Relaxed structures: I4/mmm In(001) on Cmcm CrB(111)

6 cells of In(001) on 4 of CrB(111), with [100] along [3-1-2]; the film is strained by +2.3% and −1.5% in the plane and −0.5% along its normal. The learned potential PET-MAD placed the film on the substrate, for up to three pairs of terminations. DFT then relaxed up to 6 Å on each side of the interface, with the rest of the substrate held and the rest of the film rigid, and the same atoms of each slab alone.

The interface (B48Cr48In30), relaxed in r2SCAN+rVV10:
126
Lattice="-5.1316 4.0279 0 -6.151 -8.0559 0 0 0 35.84" pbc="T T F"
B -9.755 -4.721 6.968
B -5.651 -4.721 6.968
B -6.679 -0.693 6.968
B -2.576 -0.693 6.968
Cr -7.744 -4.177 7.282
Cr -3.64 -4.177 7.282
Cr -4.668 -0.149 7.282
Cr -0.565 -0.149 7.282
B -6.697 -6.008 7.436
B -7.725 -1.98 7.436
B -3.622 -1.98 7.436
B -4.65 2.048 7.436
Cr -9.784 -2.641 7.565
Cr -5.68 -2.641 7.565
Cr -6.708 1.387 7.565
Cr -2.605 1.387 7.565
B -7.683 -5.365 8.927
B -8.711 -1.336 8.927
B -4.607 -1.337 8.927
B -5.635 2.691 8.927
Cr -9.762 -4.732 9.123
Cr -5.658 -4.732 9.123
Cr -6.686 -0.704 9.123
Cr -2.583 -0.704 9.123
Cr -6.671 -7.201 9.446
Cr -7.699 -3.173 9.446
Cr -3.595 -3.173 9.446
Cr -4.623 0.855 9.446
B -9.759 -2.553 9.643
B -5.656 -2.553 9.643
B -6.684 1.475 9.643
B -2.58 1.475 9.643
B -5.648 -5.868 10.899
B -6.676 -1.84 10.899
B -2.573 -1.84 10.899
B -3.601 2.188 10.899
Cr -7.7 -5.26 11.057
Cr -8.728 -1.232 11.057
Cr -4.625 -1.232 11.057
Cr -5.653 2.796 11.057
Cr -9.756 -3.688 11.458
Cr -5.652 -3.688 11.458
Cr -6.68 0.34 11.458
Cr -2.576 0.34 11.458
B -6.676 -7.11 11.617
B -7.704 -3.083 11.617
B -3.6 -3.083 11.617
B -4.628 0.946 11.617
B -7.699 -6.389 12.868
B -8.727 -2.361 12.868
B -4.624 -2.361 12.868
B -5.652 1.667 12.868
Cr -5.648 -5.783 13.028
Cr -6.676 -1.755 13.028
Cr -2.572 -1.755 13.028
Cr -3.6 2.273 13.028
Cr -7.707 -4.2 13.453
Cr -3.603 -4.198 13.452
Cr -4.63 -0.169 13.458
Cr -0.53 -0.173 13.454
B -9.758 -3.602 13.599
B -5.655 -3.597 13.601
B -6.682 0.431 13.605
B -2.58 0.43 13.605
B -5.647 -6.912 14.854
B -6.676 -2.877 14.862
B -2.568 -2.875 14.867
B -3.599 1.15 14.87
Cr -7.704 -6.308 15.034
Cr -8.727 -2.284 15.03
Cr -4.627 -2.277 15.026
Cr -5.656 1.752 15.04
Cr -9.737 -4.734 15.396
Cr -5.636 -4.729 15.387
Cr -6.663 -0.699 15.395
Cr -2.562 -0.701 15.401
B -7.713 -4.109 15.588
B -3.599 -4.117 15.579
B -4.633 -0.084 15.599
B -0.533 -0.091 15.593
Cr -5.604 -6.831 16.922
B -4.619 -3.452 16.91
B -8.698 -3.436 17.012
Cr -6.636 -2.818 16.966
Cr -2.55 -2.805 16.979
B -5.646 0.591 16.974
B -1.527 0.596 16.993
Cr -3.572 1.237 16.969
Cr -7.681 -5.293 17.261
Cr -8.714 -1.26 17.27
Cr -4.611 -1.267 17.294
Cr -5.63 2.778 17.31
B -5.664 -4.747 17.536
B -6.691 -0.676 17.526
B -2.589 -0.654 17.525
B -9.747 -4.691 17.563
In -4.413 -3.609 19.353
In -4.736 0.433 19.428
In -6.162 -7.118 19.47
In -7.252 -2.097 19.516
In -2.021 -1.709 19.634
In -8.705 -5.372 19.74
In -6.148 -4.749 21.749
In -8.995 -2.981 21.792
In -6.664 -0.281 21.833
In -4.047 -2.154 21.93
In -1.961 0.385 21.862
In -4.638 2.317 21.911
In -5.974 -7.235 24.165
In -8.54 -5.221 24.165
In -3.923 -4.55 24.165
In -6.489 -2.536 24.165
In -1.873 -1.865 24.165
In -4.439 0.149 24.165
In -6.23 -4.891 26.509
In -8.796 -2.877 26.509
In -4.18 -2.205 26.509
In -6.746 -0.192 26.509
In -2.13 0.48 26.509
In -4.696 2.494 26.509
In -5.972 -7.236 28.854
In -8.538 -5.222 28.854
In -3.922 -4.551 28.854
In -6.488 -2.537 28.854
In -1.872 -1.866 28.854
In -4.438 0.148 28.854

The strained slab of I4/mmm In(001) alone (In30), relaxed in r2SCAN+rVV10:
30
Lattice="-5.1316 4.0279 0 -6.151 -8.0559 0 0 0 22.4" pbc="T T F"
In -1.91 -1.86 6.449
In -6.012 -7.24 6.455
In -8.578 -5.226 6.45
In -3.966 -4.55 6.456
In -6.531 -2.531 6.451
In -4.479 0.146 6.456
In -6.249 -4.903 8.839
In -8.81 -2.89 8.844
In -4.189 -2.229 8.845
In -6.752 -0.206 8.841
In -2.139 0.462 8.845
In -4.704 2.476 8.843
In -5.918 -7.301 11.201
In -8.483 -5.287 11.201
In -3.867 -4.616 11.201
In -6.433 -2.602 11.201
In -1.817 -1.931 11.201
In -4.383 0.083 11.201
In -6.174 -4.957 13.546
In -8.74 -2.943 13.546
In -4.124 -2.272 13.546
In -6.69 -0.258 13.546
In -2.074 0.414 13.546
In -4.639 2.428 13.546
In -5.916 -7.302 15.891
In -8.482 -5.289 15.891
In -3.866 -4.617 15.891
In -6.432 -2.603 15.891
In -1.816 -1.932 15.891
In -4.381 0.082 15.891
